Relaxed structures: ZrNbSb

Biaxial strain was applied to ZrNbSb in the (100) plane. Positive strain is tensile. Indices refer to the conventional cell of the ordered crystal (I4/mmm). The atoms and the rest of the lattice relaxed, so that the only stress is the imposed one.

ZrNbSb (I4/mmm), relaxed in OFR2 (VASP):
{"group": "I4/mmm", "cell": {"a": 4.095, "c": 14.886}, "sites": [["Nb", "4c", 0, 0.5, 0], ["Sb", "4e", 0, 0, 0.3612], ["Zr", "4e", 0, 0, 0.1655]]}

ZrNbSb (I4/mmm), relaxed in r2SCAN+D3(BJ)+SOC (our DFT code):
{"group": "I4/mmm", "cell": {"a": 4.091, "c": 14.938}, "sites": [["Nb", "4c", 0, 0.5, 0], ["Sb", "4e", 0, 0, 0.3614], ["Zr", "4e", 0, 0, 0.1666]]}

ZrNbSb (I4/mmm), relaxed in HSE06 (our DFT code):
{"group": "I4/mmm", "cell": {"a": 4.087, "c": 14.977}, "sites": [["Nb", "4c", 0, 0.5, 0], ["Sb", "4e", 0, 0, 0.3624], ["Zr", "4e", 0, 0, 0.1675]]}

ZrNbSb (I4/mmm), -2% biaxial strain in the (100) plane, relaxed in r2SCAN (our DFT code):
{"group": "Immm", "cell": {"a": 4.037, "b": 4.244, "c": 14.693}, "sites": [["Nb", "2b", 0, 0.5, 0.5], ["Nb", "2d", 0, 0.5, 0], ["Sb", "4i", 0, 0, 0.3609], ["Zr", "4i", 0, 0, 0.1637]]}

ZrNbSb (I4/mmm), -2% biaxial strain in the (100) plane, relaxed in PBEsol (our DFT code):
{"group": "Immm", "cell": {"a": 3.991, "b": 4.198, "c": 14.596}, "sites": [["Nb", "2b", 0, 0.5, 0.5], ["Nb", "2d", 0, 0.5, 0], ["Sb", "4i", 0, 0, 0.3612], ["Zr", "4i", 0, 0, 0.1645]]}

ZrNbSb (I4/mmm), -2% biaxial strain in the (100) plane, relaxed in HSE06 (our DFT code):
{"group": "Immm", "cell": {"a": 4.006, "b": 4.218, "c": 14.678}, "sites": [["Nb", "2b", 0, 0.5, 0.5], ["Nb", "2d", 0, 0.5, 0], ["Sb", "4i", 0, 0, 0.3618], ["Zr", "4i", 0, 0, 0.1652]]}

ZrNbSb (I4/mmm), -1% biaxial strain in the (100) plane, relaxed in r2SCAN (our DFT code):
{"group": "Immm", "cell": {"a": 4.078, "b": 4.18, "c": 14.843}, "sites": [["Nb", "2b", 0, 0.5, 0.5], ["Nb", "2d", 0, 0.5, 0], ["Sb", "4i", 0, 0, 0.3612], ["Zr", "4i", 0, 0, 0.1648]]}

ZrNbSb (I4/mmm), -1% biaxial strain in the (100) plane, relaxed in PBEsol (our DFT code):
{"group": "Immm", "cell": {"a": 4.031, "b": 4.134, "c": 14.745}, "sites": [["Nb", "2a", 0, 0, 0], ["Nb", "2c", 0, 0, 0.5], ["Sb", "4j", 0, 0.5, 0.1385], ["Zr", "4j", 0, 0.5, 0.3343]]}

ZrNbSb (I4/mmm), -1% biaxial strain in the (100) plane, relaxed in HSE06 (our DFT code):
{"group": "Immm", "cell": {"a": 4.046, "b": 4.156, "c": 14.828}, "sites": [["Nb", "2b", 0, 0.5, 0.5], ["Nb", "2d", 0, 0.5, 0], ["Sb", "4i", 0, 0, 0.3621], ["Zr", "4i", 0, 0, 0.1663]]}

ZrNbSb (I4/mmm), +1% biaxial strain in the (100) plane, relaxed in r2SCAN (our DFT code):
{"group": "Immm", "cell": {"a": 4.059, "b": 4.16, "c": 15.143}, "sites": [["Nb", "2a", 0, 0, 0], ["Nb", "2c", 0, 0, 0.5], ["Sb", "4j", 0, 0.5, 0.1382], ["Zr", "4j", 0, 0.5, 0.3331]]}

ZrNbSb (I4/mmm), +1% biaxial strain in the (100) plane, relaxed in PBEsol (our DFT code):
{"group": "Immm", "cell": {"a": 4.012, "b": 4.113, "c": 15.043}, "sites": [["Nb", "2b", 0, 0.5, 0.5], ["Nb", "2d", 0, 0.5, 0], ["Sb", "4i", 0, 0, 0.3622], ["Zr", "4i", 0, 0, 0.1679]]}

ZrNbSb (I4/mmm), +1% biaxial strain in the (100) plane, relaxed in HSE06 (our DFT code):
{"group": "Immm", "cell": {"a": 4.025, "b": 4.128, "c": 15.127}, "sites": [["Nb", "2b", 0, 0.5, 0.5], ["Nb", "2d", 0, 0.5, 0], ["Sb", "4i", 0, 0, 0.3627], ["Zr", "4i", 0, 0, 0.1686]]}

ZrNbSb (I4/mmm), +2% biaxial strain in the (100) plane, relaxed in r2SCAN (our DFT code):
{"group": "Immm", "cell": {"a": 3.999, "b": 4.202, "c": 15.293}, "sites": [["Nb", "2a", 0, 0, 0], ["Nb", "2c", 0, 0, 0.5], ["Sb", "4j", 0, 0.5, 0.1378], ["Zr", "4j", 0, 0.5, 0.332]]}

ZrNbSb (I4/mmm), +2% biaxial strain in the (100) plane, relaxed in PBEsol (our DFT code):
{"group": "Immm", "cell": {"a": 3.952, "b": 4.153, "c": 15.192}, "sites": [["Nb", "2a", 0, 0, 0], ["Nb", "2c", 0, 0, 0.5], ["Sb", "4j", 0, 0.5, 0.1375], ["Zr", "4j", 0, 0.5, 0.331]]}

ZrNbSb (I4/mmm), +2% biaxial strain in the (100) plane, relaxed in OFR2 (VASP):
{"group": "Immm", "cell": {"a": 3.975, "b": 4.176, "c": 15.186}, "sites": [["Nb", "2b", 0, 0.5, 0.5], ["Nb", "2d", 0, 0.5, 0], ["Sb", "4i", 0, 0, 0.3619], ["Zr", "4i", 0, 0, 0.1677]]}

ZrNbSb (I4/mmm), +2% biaxial strain in the (100) plane, relaxed in r2SCAN+D3(BJ)+SOC (our DFT code):
{"group": "Immm", "cell": {"a": 3.971, "b": 4.173, "c": 15.238}, "sites": [["Nb", "2a", 0, 0, 0], ["Nb", "2c", 0, 0, 0.5], ["Sb", "4j", 0, 0.5, 0.1379], ["Zr", "4j", 0, 0.5, 0.3311]]}

ZrNbSb (I4/mmm), +2% biaxial strain in the (100) plane, relaxed in HSE06 (our DFT code):
{"group": "Immm", "cell": {"a": 3.97, "b": 4.169, "c": 15.277}, "sites": [["Nb", "2a", 0, 0, 0], ["Nb", "2c", 0, 0, 0.5], ["Sb", "4j", 0, 0.5, 0.1369], ["Zr", "4j", 0, 0.5, 0.3306]]}

ZrNbSb (I4/mmm), +2% biaxial strain in the (100) plane, other dimensions held, relaxed in r2SCAN (our DFT code):
{"group": "Immm", "cell": {"a": 4.119, "b": 4.202, "c": 15.293}, "sites": [["Nb", "2a", 0, 0, 0], ["Nb", "2c", 0, 0, 0.5], ["Sb", "4j", 0, 0.5, 0.1378], ["Zr", "4j", 0, 0.5, 0.3347]]}

ZrNbSb (I4/mmm), +2% biaxial strain in the (100) plane, other dimensions held, relaxed in PBEsol (our DFT code):
{"group": "Immm", "cell": {"a": 4.072, "b": 4.153, "c": 15.192}, "sites": [["Nb", "2a", 0, 0, 0], ["Nb", "2c", 0, 0, 0.5], ["Sb", "4j", 0, 0.5, 0.1374], ["Zr", "4j", 0, 0.5, 0.3335]]}

ZrNbSb (I4/mmm), +2% biaxial strain in the (100) plane, other dimensions held, relaxed in HSE06 (our DFT code):
{"group": "Immm", "cell": {"a": 4.087, "b": 4.169, "c": 15.277}, "sites": [["Nb", "2a", 0, 0, 0], ["Nb", "2c", 0, 0, 0.5], ["Sb", "4j", 0, 0.5, 0.1368], ["Zr", "4j", 0, 0.5, 0.3328]]}
